Relaxed point defects in BaIn2P2 (P63/mmc)

Each is one defect in a periodic cell, named by the atoms that it adds and removes. Nearby atoms may have rearranged, and its site needn't be the most stable one. Unless it was free, the lattice is the bulk crystal's, which may come from another functional.

In in place of one P atom (Ba14In29P27, charge -2), loosely relaxed in r2SCAN+rVV10:
70
Lattice="8.3537 7.2345 0 -2.0884 10.8518 0 0 0 18.3489" pbc="T T T"
P 0.002 4.81 2.111
P 4.171 4.822 2.105
P 2.087 8.432 2.111
P 6.271 8.445 2.114
P 4.18 12.046 2.105
P -0.009 12.057 2.114
P 6.271 15.677 2.104
In -0.007 2.41 3.227
In 2.078 6.023 3.201
In 6.264 6.028 3.189
In -0.006 9.644 3.197
In 4.169 9.64 3.199
In 2.08 13.262 3.187
In 6.26 13.256 3.19
In -0.01 2.416 6.012
In 2.069 6.026 5.976
In 6.261 6.037 5.963
In -0.005 9.644 5.973
In 4.161 9.638 5.975
In 6.261 13.247 5.964
In 2.076 13.266 5.96
P 4.188 4.838 7.027
P 6.258 8.441 7.047
P 0.001 12.053 7.043
P 4.155 12.058 7.023
P 6.269 15.651 7.027
P -0.002 4.825 7.056
P 2.081 8.432 7.054
Ba 2.143 3.632 9.21
Ba 0.007 7.206 9.21
Ba 4.194 7.26 9.199
Ba 2.052 10.85 9.206
Ba 6.208 10.883 9.241
Ba 4.177 14.473 9.19
Ba 6.25 18.033 9.195
In 0 2.416 11.285
P 6.181 5.973 11.309
P 2.157 6.082 11.315
P 0.009 9.564 11.313
P 4.098 9.676 11.311
P 2.162 13.218 11.31
P 6.253 13.347 11.32
In 0.031 4.95 12.324
In 6.147 8.393 12.315
In 0.104 11.985 12.326
In 4.16 4.759 12.384
In 2.092 8.441 12.396
In 4.231 12.07 12.385
In 6.225 15.719 12.375
In 0.012 4.878 15.096
In 6.226 8.423 15.091
In 0.043 12.03 15.1
In 4.18 4.819 15.16
In 2.097 8.444 15.166
In 4.183 12.065 15.159
In 6.265 15.677 15.153
P -0.003 2.415 16.159
P 2.105 6.037 16.268
P 6.258 6.022 16.257
P -0.006 9.632 16.263
P 4.169 9.662 16.265
P 2.089 13.263 16.263
P 6.259 13.271 16.26
Ba 2.071 3.606 18.312
Ba 0 7.223 18.341
Ba 4.19 7.246 18.343
Ba 8.347 7.254 18.31
Ba 6.282 10.845 18.312
Ba 2.072 10.853 18.343
Ba 4.177 14.47 18.344

In in place of one P atom (Ba14In29P27, charge +3, atomic moments summing to 0.4 μB), relaxed in r2SCAN+rVV10:
70
Lattice="8.3537 7.2345 0 -2.0884 10.8518 0 0 0 18.3489" pbc="T T T"
Ba 0.01 7.237 0.063
Ba 4.171 7.225 0.059
Ba 2.102 10.836 0.056
Ba 4.188 14.464 0.063
P -0.002 4.803 2.088
P 4.162 4.807 2.11
P 2.092 8.432 2.14
P 6.278 8.437 2.09
P 4.196 12.043 2.112
P -0.005 12.058 2.094
P 6.268 15.686 2.119
In -0.005 2.405 3.173
In 2.066 6.006 3.181
In 6.25 6.03 3.169
In 4.19 9.638 3.177
In -0.006 9.658 3.177
In 2.082 13.248 3.169
In 6.27 13.257 3.171
In -0.015 2.407 5.932
In 2.06 6.016 5.935
In 6.243 6.031 5.935
In 4.177 9.636 5.931
In -0.003 9.656 5.929
In 2.074 13.251 5.933
In 6.268 13.259 5.937
P -0.012 4.799 7.047
P 4.149 4.809 7.017
P 2.086 8.439 6.988
P 6.269 8.444 7.033
P 4.19 12.049 7.017
P -0.015 12.061 7.022
P 6.26 15.697 7.004
Ba 2.112 3.596 9.091
Ba 0.011 7.239 9.057
Ba 4.157 7.251 9.067
Ba 2.065 10.842 9.072
Ba 6.226 10.864 9.086
Ba 4.175 14.484 9.069
Ba 6.262 18.065 9.077
P 2.097 6.016 11.217
P 6.224 6.039 11.225
P -0.03 9.629 11.229
P 4.105 9.658 11.248
P 2.164 13.267 11.231
P 6.249 13.332 11.23
In 2.025 8.436 12.35
In 4.158 4.794 12.355
In -0.024 5.342 12.441
In 5.845 8.26 12.428
In 0.329 11.908 12.373
In 4.228 12.069 12.37
In 6.223 15.758 12.362
In -0.03 2.452 13.08
In 4.189 4.795 15.127
In 2.095 8.426 15.13
In 4.21 12.062 15.132
In 6.273 15.684 15.132
In 0.021 4.974 15.227
In 6.13 8.335 15.215
In 0.232 11.924 15.161
P 0.028 2.384 15.859
P 2.13 6.034 16.229
P 6.259 5.987 16.239
P 0.011 9.598 16.246
P 4.151 9.656 16.213
P 2.146 13.264 16.246
P 6.258 13.285 16.227
Ba 2.093 3.593 18.34
Ba -2.081 10.847 18.345
Ba 6.274 10.837 18.341

In in place of one P atom (Ba14In29P27, charge -1, atomic moments summing to 0.4 μB), loosely relaxed in r2SCAN+rVV10:
70
Lattice="8.3537 7.2345 0 -2.0884 10.8518 0 0 0 18.3489" pbc="T T T"
Ba 2.079 10.85 -0.001
Ba 4.177 14.471 -0.001
P -0.003 4.813 2.109
P 4.169 4.818 2.11
P 2.087 8.434 2.122
P 6.27 8.442 2.111
P -0.008 12.059 2.109
P 4.18 12.051 2.111
P 6.266 15.678 2.113
In -0.008 2.411 3.208
In 2.076 6.019 3.197
In 6.257 6.029 3.195
In -0.01 9.65 3.195
In 4.174 9.644 3.196
In 2.078 13.259 3.195
In 6.259 13.26 3.196
In -0.009 2.414 5.984
In 2.067 6.02 5.968
In 6.255 6.035 5.973
In 4.173 9.641 5.97
In -0.012 9.652 5.968
In 2.075 13.258 5.972
In 6.26 13.255 5.974
P 4.168 4.825 7.047
P 2.083 8.435 7.035
P 4.173 12.049 7.049
P 6.267 15.674 7.048
P -0.002 4.813 7.061
P 6.27 8.447 7.056
P -0.012 12.059 7.056
Ba 2.109 3.618 9.228
Ba 0.011 7.214 9.173
Ba 4.187 7.262 9.166
Ba 2.052 10.845 9.172
Ba 6.249 10.87 9.243
Ba 4.174 14.472 9.165
Ba 6.251 18.067 9.223
P 6.174 5.966 11.288
P 2.166 6.09 11.291
P 0.01 9.554 11.292
P 4.093 9.685 11.28
P 2.174 13.215 11.286
P 6.249 13.363 11.294
In -0.001 2.416 11.567
In 0.03 5.052 12.322
In 6.065 8.339 12.315
In 0.182 11.93 12.327
In 4.156 4.75 12.379
In 2.098 8.443 12.387
In 4.242 12.07 12.379
In 6.221 15.728 12.375
In 0.01 4.873 15.1
In 6.224 8.42 15.095
In 0.048 12.028 15.103
In 6.265 15.68 15.148
In 4.181 4.816 15.153
In 2.098 8.442 15.157
In 4.189 12.063 15.152
P -0.001 2.411 16.138
P 6.256 6.023 16.245
P -0.001 9.633 16.25
P 6.264 13.275 16.246
P 2.099 6.035 16.251
P 4.168 9.658 16.251
P 2.096 13.258 16.25
Ba 2.074 3.606 18.308
Ba -0.001 7.229 18.346
Ba 4.183 7.242 18.346
Ba 8.349 7.248 18.31
Ba 6.279 10.845 18.31

P in place of one Ba atom (Ba13In28P29, charge +1), loosely relaxed in r2SCAN+rVV10:
70
Lattice="8.3537 7.2345 0 -2.0884 10.8518 0 0 0 18.3489" pbc="T T T"
Ba 2.12 3.656 0.012
Ba 4.283 7.234 0.036
Ba 2.13 10.851 0.006
Ba 4.233 14.56 0.033
Ba -0.049 7.299 0.079
Ba 6.307 10.775 0.076
P -0.311 11.885 1.725
P -0.005 4.815 2.122
P 4.162 4.817 2.148
P 2.078 8.436 2.125
P 6.22 8.416 2.135
P 4.174 12.049 2.113
P 6.226 15.656 2.141
In -0.089 2.369 3.138
In -0.074 9.604 3.129
In 2.088 13.253 3.138
In 2.062 6.025 3.204
In 6.279 6.035 3.195
In 4.16 9.628 3.201
In 6.25 13.281 3.203
In -0.007 2.386 5.939
In -0.016 9.665 5.934
In 2.052 6.017 5.965
In 6.237 6.017 5.957
In 4.144 9.64 5.96
In 2.012 13.226 5.963
In 6.246 13.242 5.961
P -0.021 4.788 7.047
P 4.154 4.792 7.026
P 2.061 8.432 7.042
P 6.246 8.438 7.042
P 4.137 12.065 7.025
P 6.266 15.67 7.022
P -0.029 12.044 7.065
Ba -0.02 7.219 9.146
Ba 2.075 3.624 9.173
Ba 4.166 7.213 9.162
Ba 8.319 7.216 9.151
Ba 2.086 10.835 9.167
Ba 6.224 10.845 9.163
Ba 4.192 14.473 9.165
P -0.014 2.394 11.281
P 6.266 6.019 11.34
P -0.025 9.643 11.282
P 2.094 13.263 11.26
P 2.059 6.036 11.363
P 4.168 9.624 11.355
P 6.278 13.256 11.36
In 0.011 12.06 12.314
In 0.002 4.755 12.389
In 4.166 4.801 12.383
In 6.287 8.432 12.413
In 2.035 8.472 12.375
In 4.168 12.06 12.394
In 6.286 15.678 12.426
In 4.181 4.834 15.141
In 0.149 12.116 15.063
In 0.028 4.908 15.2
In 6.316 8.34 15.202
In 2.211 8.446 15.174
In 4.217 12.083 15.163
In 6.202 15.734 15.224
P 6.2 5.997 16.236
P 4.234 9.66 16.236
P 2.084 6.075 16.274
P 2.13 13.283 16.258
P 6.286 13.269 16.273
P 0.123 2.132 16.416
P -0.253 9.925 16.495
P -1.436 11.277 17.982

P in place of one Ba atom (Ba13In28P29, charge -1), loosely relaxed in r2SCAN+rVV10:
70
Lattice="8.3537 7.2345 0 -2.0884 10.8518 0 0 0 18.3489" pbc="T T T"
Ba 2.035 3.451 0.046
Ba 6.301 10.74 0.042
Ba 4.269 7.226 0.06
Ba -0.056 7.327 0.06
Ba 1.902 10.912 0.05
Ba 4.239 14.567 0.054
P -0.014 4.823 2.126
P 4.165 4.806 2.144
P 2.089 8.445 2.143
P 4.172 12.051 2.108
P 6.29 8.425 2.153
P 6.266 15.707 2.163
P 0.019 12.074 2.3
In -0.019 2.397 3.216
In 2.07 6.022 3.193
In 6.271 6.038 3.195
In 4.203 9.639 3.192
In -0.025 9.653 3.221
In 6.238 13.295 3.19
In 2.099 13.259 3.254
In -0.031 2.411 5.982
In 2.067 6.014 5.974
In 6.232 6.012 5.97
In -0.013 9.62 5.984
In 4.15 9.633 5.971
In 6.243 13.233 5.969
In 2.096 13.262 6.011
P -0.013 4.816 7.087
P 4.158 4.821 7.097
P 2.079 8.417 7.084
P 6.242 8.425 7.078
P -0.015 12.048 7.073
P 4.173 12.033 7.099
P 6.244 15.65 7.068
Ba 8.326 7.216 9.146
Ba 2.071 3.609 9.171
Ba -0.019 7.222 9.168
Ba 4.163 7.221 9.189
Ba 2.065 10.836 9.158
Ba 6.25 10.823 9.174
Ba 4.168 14.455 9.171
P -0.032 2.387 11.309
P 2.059 6.027 11.323
P 6.239 6.007 11.289
P -0.039 9.624 11.296
P 4.14 9.636 11.303
P 6.254 13.233 11.301
P 2.085 13.256 11.278
In -0.009 12.039 12.287
In -0.01 4.791 12.389
In 4.153 4.808 12.394
In 2.055 8.443 12.401
In 6.223 8.413 12.386
In 4.169 12.041 12.392
In 6.234 15.642 12.382
In 0.217 12.148 15.023
In 6.14 15.636 15.144
In 0.068 4.862 15.173
In 4.185 4.885 15.167
In 6.172 8.36 15.151
In 2.1 8.493 15.198
In 4.217 12.058 15.169
P -0.017 2.217 16.121
P 6.228 6.026 16.242
P -0.223 9.742 16.181
P 2.167 13.307 16.24
P 2.076 6.056 16.3
P 4.145 9.665 16.269
P 6.289 13.225 16.263
P -1.214 11.403 17.402

P in place of one Ba atom (Ba13In28P29, charge -3), loosely relaxed in r2SCAN+rVV10:
70
Lattice="8.3537 7.2345 0 -2.0884 10.8518 0 0 0 18.3489" pbc="T T T"
Ba 2.068 3.6 0.039
Ba 4.318 7.247 0.049
Ba 1.73 10.932 0.021
Ba 4.225 14.526 0.01
P -0.02 4.86 2.141
P 2.07 8.452 2.132
P 4.173 12.041 2.094
P 4.197 4.824 2.179
P 6.2 8.462 2.246
P 6.253 15.708 2.152
P 0.059 12.114 2.35
In -0.028 2.411 3.144
In 2.072 6.04 3.19
In 6.279 6.06 3.204
In -0.037 9.665 3.205
In 4.141 9.661 3.228
In 6.224 13.299 3.179
In 2.152 13.265 3.271
In -0.019 2.405 5.931
In 2.085 6.009 5.974
In 6.254 6.007 5.978
In -0.003 9.61 5.975
In 4.145 9.642 5.999
In 6.251 13.228 5.967
In 2.129 13.256 6.025
P 0.003 4.804 7.075
P 4.175 4.817 7.111
P 2.08 8.405 7.1
P 6.257 8.425 7.08
P -0.002 12.039 7.056
P 4.198 12.032 7.142
P 6.263 15.645 7.082
Ba 2.081 3.579 9.171
Ba -0.013 7.193 9.175
Ba 4.175 7.213 9.187
Ba 2.071 10.824 9.162
Ba 6.291 10.819 9.188
Ba 4.193 14.452 9.181
Ba 6.265 18.066 9.163
P 4.169 9.639 11.239
P 2.108 13.235 11.244
P 0.002 2.371 11.309
P 2.077 5.985 11.267
P 6.261 5.995 11.264
P 0 9.594 11.255
P 6.272 13.224 11.308
In 0.046 12.006 12.342
In 0.015 4.782 12.425
In 4.17 4.782 12.373
In 2.115 8.399 12.356
In 6.232 8.403 12.358
In 4.181 12.028 12.393
In 6.268 15.643 12.392
In 4.186 4.829 15.147
In 2.069 8.409 15.124
In 6.143 8.371 15.12
In 0.076 11.957 15.099
In 0.039 4.803 15.222
In 4.174 12.032 15.181
In 6.24 15.687 15.169
P -0.003 2.216 15.998
P 0.006 9.579 16.125
P 2.108 6.038 16.242
P 6.234 6.007 16.194
P 4.109 9.64 16.247
P 6.262 13.245 16.23
P 2.085 13.26 16.206
P 0.296 1.283 17.954
Ba -0.057 7.329 18.345
Ba 6.384 10.654 18.322

P in place of one Ba atom (Ba13In28P29, charge -2, atomic moments summing to 0.5 μB), loosely relaxed in r2SCAN+rVV10:
70
Lattice="8.3537 7.2345 0 -2.0884 10.8518 0 0 0 18.3489" pbc="T T T"
Ba 2.018 3.558 0.019
Ba 4.363 7.245 0.032
Ba -0.04 7.338 0.021
Ba 6.302 10.817 0.029
Ba 1.936 10.864 0.029
Ba 4.226 14.545 0.019
P 4.179 4.815 2.141
P -0.007 4.859 2.148
P 2.099 8.44 2.133
P 4.173 12.058 2.131
P 6.255 15.704 2.148
P 6.242 8.461 2.22
P 0.024 12.072 2.211
In -0.005 2.411 3.16
In 2.088 6.033 3.191
In 6.272 6.045 3.195
In -0.026 9.659 3.184
In 4.165 9.656 3.224
In 2.095 13.255 3.227
In 6.243 13.312 3.196
In -0.01 2.402 5.944
In 2.083 6.007 5.971
In 6.25 6.005 5.971
In -0.001 9.62 5.96
In 4.155 9.63 5.994
In 6.259 13.233 5.971
In 2.101 13.251 5.995
P 0.004 4.803 7.076
P 4.172 4.806 7.092
P 2.08 8.407 7.083
P 6.261 8.422 7.072
P -0.002 12.037 7.061
P 4.185 12.035 7.099
P 6.267 15.651 7.068
Ba 2.082 3.586 9.172
Ba -0.008 7.205 9.177
Ba 4.173 7.208 9.181
Ba 2.074 10.823 9.156
Ba 6.28 10.823 9.177
Ba 4.192 14.448 9.172
Ba 6.265 18.062 9.161
P 0.001 2.379 11.306
P 2.075 5.994 11.286
P 6.261 5.99 11.273
P 0.003 9.607 11.271
P 4.167 9.635 11.258
P 2.102 13.234 11.256
P 6.274 13.227 11.312
In 6.243 8.406 12.344
In 0.032 12.019 12.342
In 0.014 4.781 12.427
In 4.166 4.783 12.377
In 2.108 8.406 12.381
In 4.181 12.032 12.388
In 6.274 15.647 12.394
In 4.181 4.801 15.15
In 6.161 8.324 15.101
In 0.102 11.949 15.1
In 0.026 4.83 15.227
In 2.081 8.418 15.159
In 4.189 12.041 15.172
In 6.273 15.702 15.17
P -0.009 2.212 16.035
P 6.239 5.98 16.181
P 0.017 9.613 16.192
P 4.169 9.635 16.239
P 2.091 13.244 16.237
P 6.267 13.271 16.231
P 2.112 6.027 16.276
P -0.041 1.266 18.012

P in place of one In atom (Ba14In27P29, charge +2), relaxed in r2SCAN+rVV10:
70
Lattice="8.3537 7.2345 0 -2.0884 10.8518 0 0 0 18.3489" pbc="T T T"
P 4.226 4.88 2.089
P 2.089 8.428 2.106
P 4.094 12.053 2.088
P 6.303 15.604 2.078
P -0.011 4.527 2.286
P 6.53 8.597 2.294
P -0.243 12.208 2.29
P -0.011 2.423 3.122
In 2.139 6.005 3.246
In 6.365 5.983 3.241
In -0.045 9.606 3.242
In 4.152 9.708 3.246
In 6.162 13.202 3.24
In 2.055 13.363 3.24
In -0.005 2.415 5.892
In 2.106 6.036 5.996
In 6.268 6.001 5.998
In -0.012 9.618 5.996
In 4.15 9.66 5.998
In 2.101 13.281 5.996
In 6.233 13.266 5.997
P 0.001 4.787 6.948
P 6.298 8.459 6.941
P -0.032 12.074 6.946
P 4.186 4.828 7.068
P 2.088 8.437 7.06
P 4.168 12.057 7.071
P 6.266 15.661 7.068
Ba 2.094 3.614 9.194
Ba 0.003 7.208 9.173
Ba 8.351 7.234 9.192
Ba 4.206 7.254 9.171
Ba 2.056 10.863 9.173
Ba 6.267 10.851 9.196
Ba 4.178 14.472 9.216
P 0.003 2.415 11.301
P 2.105 6.034 11.279
P 6.266 6.038 11.302
P -0.002 9.633 11.282
P 4.169 9.656 11.279
P 2.083 13.26 11.302
P 6.275 13.261 11.3
In 0.024 4.832 12.367
In 4.185 4.826 12.366
In 2.098 8.441 12.357
In 6.263 8.452 12.366
In 0.005 12.043 12.365
In 4.186 12.057 12.367
In 6.274 15.676 12.366
In 0.026 4.835 15.135
In 4.183 4.828 15.134
In 2.095 8.442 15.131
In 6.259 8.453 15.135
In 0.001 12.042 15.133
In 4.182 12.062 15.13
In 6.268 15.676 15.132
P 0.001 2.417 16.217
P 2.115 6.047 16.241
P 6.261 6.038 16.217
P -0.003 9.619 16.236
P 4.151 9.665 16.236
P 2.082 13.257 16.212
P 6.275 13.267 16.212
Ba 2.11 3.625 18.281
Ba 0.007 7.183 18.323
Ba 4.222 7.275 18.329
Ba 2.031 10.873 18.32
Ba 6.243 10.871 18.268
Ba 4.175 14.468 18.296
Ba 6.261 18.075 18.277

P in place of one In atom (Ba14In27P29, charge -2), loosely relaxed in r2SCAN+rVV10:
70
Lattice="8.3537 7.2345 0 -2.0884 10.8518 0 0 0 18.3489" pbc="T T T"
Ba 2.017 3.553 0.05
Ba 4.143 7.224 0.041
Ba -0.043 7.253 0.007
Ba 2.141 10.818 0.032
Ba 4.183 14.468 0.043
Ba 0.008 0.122 0.067
P -0.054 4.818 2.086
P 4.187 4.821 2.142
P 6.16 8.53 2.089
P 0.155 12.045 2.128
P 4.25 12.052 2.136
P 2.019 8.367 2.163
P 6.25 15.726 2.15
P -0.137 2.468 2.376
In 2.046 5.949 3.25
In 6.244 6.092 3.23
In 4.099 9.649 3.234
In 0.003 9.686 3.23
In 2.159 13.246 3.222
In 6.278 13.286 3.247
In 0.009 2.427 5.522
In 2.038 6.014 6.024
In 6.24 6.077 6.01
In 4.194 9.622 6.012
In 0.004 9.688 6.007
In 2.079 13.235 5.999
In 6.305 13.267 6.022
P -0.002 4.835 7.122
P 4.17 4.816 7.06
P 2.082 8.438 7.073
P 6.268 8.449 7.096
P 0.015 12.063 7.1
P 4.202 12.057 7.072
P 6.259 15.698 7.061
Ba 0.008 0.044 9.125
Ba 2.065 3.605 9.137
Ba 6.3 10.832 9.146
Ba 4.16 7.226 9.164
Ba -0.007 7.271 9.182
Ba 2.114 10.848 9.166
Ba 4.18 14.478 9.153
P 0.003 2.417 11.324
P 2.089 6.029 11.305
P 6.265 6.029 11.288
P 4.177 9.649 11.308
P 0.001 9.659 11.302
P 2.096 13.273 11.294
P 6.258 13.275 11.296
In 0.002 4.837 12.371
In 4.19 4.827 12.388
In 2.091 8.44 12.381
In 6.268 8.431 12.371
In 0.021 12.063 12.373
In 4.182 12.063 12.379
In 6.269 15.686 12.379
In 0.003 4.844 15.135
In 6.266 8.42 15.137
In 0.03 12.061 15.142
In 4.185 4.83 15.174
In 2.078 8.432 15.16
In 4.168 12.061 15.151
In 6.264 15.7 15.158
P 0.009 2.415 16.145
P 4.171 9.635 16.208
P -0.006 9.663 16.248
P 6.25 13.278 16.213
P 2.075 6.023 16.251
P 6.268 6.038 16.27
P 2.09 13.265 16.259
Ba 6.302 10.827 18.279

P in place of one In atom (Ba14In27P29, charge -4), loosely relaxed in r2SCAN+rVV10:
70
Lattice="8.3537 7.2345 0 -2.0884 10.8518 0 0 0 18.3489" pbc="T T T"
Ba 4.12 7.174 0.026
Ba -0.012 7.315 0.047
Ba 2.147 10.841 0.05
Ba 4.157 14.456 0.073
Ba 6.42 10.76 0.226
Ba 1.913 3.508 0.261
P 6.108 8.3 2.088
P 0.11 11.961 2.134
P 4.122 4.798 2.161
P 0.04 5.117 2.162
P 2.083 8.505 2.18
P 4.302 12.109 2.174
P 6.19 15.752 2.164
P -0.088 1.773 2.392
In 6.161 6 3.227
In 2.076 6.1 3.223
In -0.028 9.637 3.207
In 4.169 9.677 3.187
In 2.138 13.214 3.184
In 6.353 13.364 3.223
In 0.007 2.485 5.32
In 2.052 6.047 5.994
In 6.241 6.074 6.002
In 4.213 9.634 5.973
In -0.005 9.689 5.991
In 2.072 13.228 5.968
In 6.31 13.295 5.997
P 4.169 4.808 7.07
P 0.009 4.877 7.123
P 2.096 8.47 7.077
P 6.294 8.461 7.062
P -0.01 12.073 7.066
P 4.209 12.071 7.064
P 6.253 15.711 7.091
Ba 0.009 0.049 9.113
Ba 2.056 3.624 9.108
Ba 4.166 7.229 9.135
Ba 2.119 10.878 9.141
Ba 6.308 10.859 9.106
Ba 4.18 14.477 9.148
Ba -0.004 7.287 9.169
P -0.001 2.43 11.31
P 2.085 6.042 11.298
P 6.269 6.034 11.286
P 0.012 9.676 11.317
P 4.19 9.663 11.293
P 2.09 13.284 11.288
P 6.252 13.273 11.292
In 0 4.846 12.391
In 4.182 4.837 12.39
In 6.271 8.439 12.387
In 2.115 8.452 12.402
In 0.016 12.083 12.392
In 4.176 12.073 12.408
In 6.277 15.683 12.389
In -0.015 4.821 15.175
In 4.155 4.813 15.177
In 2.129 8.425 15.194
In 6.277 8.432 15.165
In 0.02 12.078 15.167
In 4.169 12.066 15.205
In 6.28 15.649 15.177
P 0 2.405 16.187
P 6.249 6.002 16.212
P 0.021 9.661 16.191
P 2.057 5.987 16.257
P 4.218 9.643 16.256
P 6.257 13.241 16.277
P 2.065 13.278 16.269
Ba 6.261 18.069 18.339

P in place of one In atom (Ba14In27P29, charge +1, atomic moments summing to 0.5 μB), loosely relaxed in r2SCAN+rVV10:
70
Lattice="8.3537 7.2345 0 -2.0884 10.8518 0 0 0 18.3489" pbc="T T T"
Ba 4.214 7.271 0.009
P 4.211 4.851 2.096
P 2.071 8.414 2.115
P 4.148 12.049 2.098
P 6.284 15.637 2.092
P 0.005 4.621 2.236
P 6.43 8.555 2.255
P -0.149 12.166 2.255
P -0.023 2.424 3.063
In 2.113 5.997 3.23
In 6.321 6.007 3.224
In -0.03 9.629 3.22
In 4.154 9.674 3.218
In 6.219 13.217 3.223
In 2.08 13.316 3.217
In -0.011 2.419 5.85
In 2.093 6.03 5.986
In 6.263 6.01 5.987
In -0.01 9.63 5.981
In 4.157 9.655 5.979
In 2.096 13.273 5.98
In 6.244 13.266 5.986
P -0.002 4.792 6.983
P 6.291 8.455 6.97
P -0.031 12.074 6.969
P 4.181 4.824 7.064
P 2.087 8.437 7.056
P 4.173 12.057 7.066
P 6.266 15.666 7.064
Ba 2.086 3.613 9.182
Ba 0.001 7.216 9.169
Ba 8.349 7.241 9.179
Ba 4.198 7.252 9.165
Ba 6.27 10.846 9.183
Ba 2.063 10.861 9.164
Ba 4.177 14.473 9.202
P 0.001 2.416 11.303
P 2.098 6.035 11.284
P 6.264 6.036 11.3
P -0.002 9.64 11.287
P 4.169 9.655 11.284
P 2.084 13.261 11.299
P 6.272 13.263 11.3
In 0.019 4.83 12.374
In 4.182 4.825 12.372
In 2.096 8.442 12.368
In 6.264 8.449 12.372
In 0.004 12.05 12.372
In 4.184 12.058 12.371
In 6.272 15.678 12.371
In 0.024 4.833 15.147
In 4.186 4.829 15.146
In 2.096 8.442 15.146
In 6.263 8.451 15.146
In 0.002 12.049 15.143
In 4.18 12.063 15.14
In 6.268 15.678 15.142
P 0.002 2.416 16.226
P 2.111 6.043 16.248
P 6.264 6.039 16.229
P -0.002 9.629 16.238
P 4.16 9.663 16.24
P 2.082 13.26 16.221
P 6.271 13.264 16.218
Ba 2.104 3.621 18.316
Ba 0.001 7.195 18.338
Ba -2.085 10.851 18.319
Ba 2.046 10.863 18.345
Ba 6.256 10.86 18.302
Ba 4.177 14.465 18.317

P in place of one In atom (Ba14In27P29, charge -1, atomic moments summing to 0.5 μB), loosely relaxed in r2SCAN+rVV10:
70
Lattice="8.3537 7.2345 0 -2.0884 10.8518 0 0 0 18.3489" pbc="T T T"
Ba -0.038 7.228 0.002
Ba 4.174 7.238 0.042
Ba 2.109 10.831 0.024
Ba 4.182 14.475 0.011
Ba 0.015 0.115 0.106
Ba 2.037 3.556 0.083
P 4.197 4.825 2.127
P 2.021 8.365 2.135
P 4.25 12.054 2.111
P 6.25 15.719 2.131
P -0.053 4.802 2.155
P 6.176 8.541 2.173
P 0.155 12.043 2.186
P -0.147 2.461 2.605
In 2.072 5.967 3.236
In 6.249 6.061 3.222
In 0.009 9.655 3.214
In 4.063 9.663 3.219
In 2.185 13.254 3.207
In 6.259 13.3 3.234
In -0.007 2.421 5.634
In 2.066 6.023 5.999
In 6.249 6.047 5.99
In -0.005 9.653 5.979
In 4.163 9.65 5.986
In 2.098 13.263 5.975
In 6.267 13.271 5.999
P -0.006 4.796 7.026
P 6.287 8.469 7.003
P -0.017 12.079 6.999
P 4.176 4.825 7.066
P 2.082 8.437 7.069
P 4.186 12.061 7.078
P 6.258 15.686 7.066
Ba 0.003 0.033 9.131
Ba 2.074 3.611 9.143
Ba -0.006 7.238 9.161
Ba 4.186 7.247 9.151
Ba 6.285 10.841 9.155
Ba 2.078 10.861 9.152
Ba 4.178 14.479 9.176
P 0.003 2.418 11.304
P 2.096 6.036 11.285
P 6.268 6.038 11.285
P -0.004 9.652 11.284
P 4.17 9.655 11.289
P 2.086 13.274 11.29
P 6.265 13.27 11.296
In 0.014 4.835 12.373
In 4.189 4.834 12.385
In 2.089 8.444 12.377
In 6.267 8.444 12.372
In 0.012 12.058 12.376
In 4.178 12.063 12.374
In 6.271 15.686 12.377
In 0.018 4.836 15.146
In 6.271 8.433 15.145
In 4.168 12.059 15.149
In 4.192 4.836 15.173
In 2.079 8.434 15.164
In 0.02 12.055 15.151
In 6.267 15.694 15.158
P 0.011 2.413 16.183
P 4.171 9.641 16.221
P 6.257 13.266 16.211
P 2.09 6.023 16.261
P 6.279 6.047 16.265
P -0.013 9.654 16.256
P 2.085 13.268 16.25
Ba 6.298 10.828 18.307

P in place of one In atom (Ba14In27P29, charge -3, atomic moments summing to 0.4 μB), loosely relaxed in r2SCAN+rVV10:
70
Lattice="8.3537 7.2345 0 -2.0884 10.8518 0 0 0 18.3489" pbc="T T T"
Ba -0.006 7.31 0.021
Ba 4.152 7.193 0.058
Ba 6.382 10.801 0.128
Ba 2.116 10.851 0.059
Ba 4.166 14.46 0.067
Ba 1.951 3.549 0.161
P 0.024 5.061 2.113
P 6.24 8.324 2.1
P -0.013 11.966 2.139
P 6.218 15.729 2.142
P 4.133 4.792 2.16
P 2.105 8.484 2.179
P 4.249 12.078 2.173
P -0.064 2.053 2.371
In 6.204 5.972 3.237
In 2.059 6.065 3.22
In -0.019 9.605 3.227
In 4.216 9.651 3.211
In 2.08 13.21 3.208
In 6.33 13.326 3.212
In -0.001 2.458 5.463
In 2.053 6.036 5.995
In 6.243 6.063 6.01
In 4.211 9.626 5.994
In 0.002 9.682 6.006
In 2.067 13.234 5.992
In 6.306 13.287 5.991
P 4.165 4.813 7.072
P 0.006 4.856 7.108
P 6.284 8.447 7.084
P 2.097 8.455 7.078
P -0.004 12.065 7.084
P 4.203 12.066 7.058
P 6.261 15.702 7.085
Ba 0.008 0.048 9.131
Ba 2.054 3.609 9.125
Ba 6.308 10.844 9.119
Ba 4.171 7.232 9.156
Ba -0.001 7.278 9.174
Ba 2.111 10.864 9.156
Ba 4.182 14.481 9.152
P -0.002 2.427 11.318
P 2.089 6.037 11.297
P 6.265 6.032 11.292
P 0.009 9.665 11.315
P 4.185 9.663 11.297
P 2.095 13.279 11.288
P 6.255 13.272 11.293
In 0.003 4.844 12.385
In 4.183 4.831 12.389
In 2.109 8.448 12.394
In 6.266 8.44 12.382
In 0.018 12.078 12.382
In 4.18 12.07 12.401
In 6.273 15.682 12.386
In -0.007 4.837 15.161
In 4.159 4.814 15.174
In 2.122 8.429 15.181
In 6.258 8.431 15.158
In 0.024 12.077 15.153
In 4.171 12.058 15.193
In 6.272 15.666 15.169
P -0.002 2.413 16.168
P 6.245 6.01 16.226
P 0.02 9.664 16.198
P 2.073 6.006 16.26
P 4.196 9.642 16.27
P 2.074 13.27 16.272
P 6.256 13.256 16.263
Ba -0.004 0.015 18.312
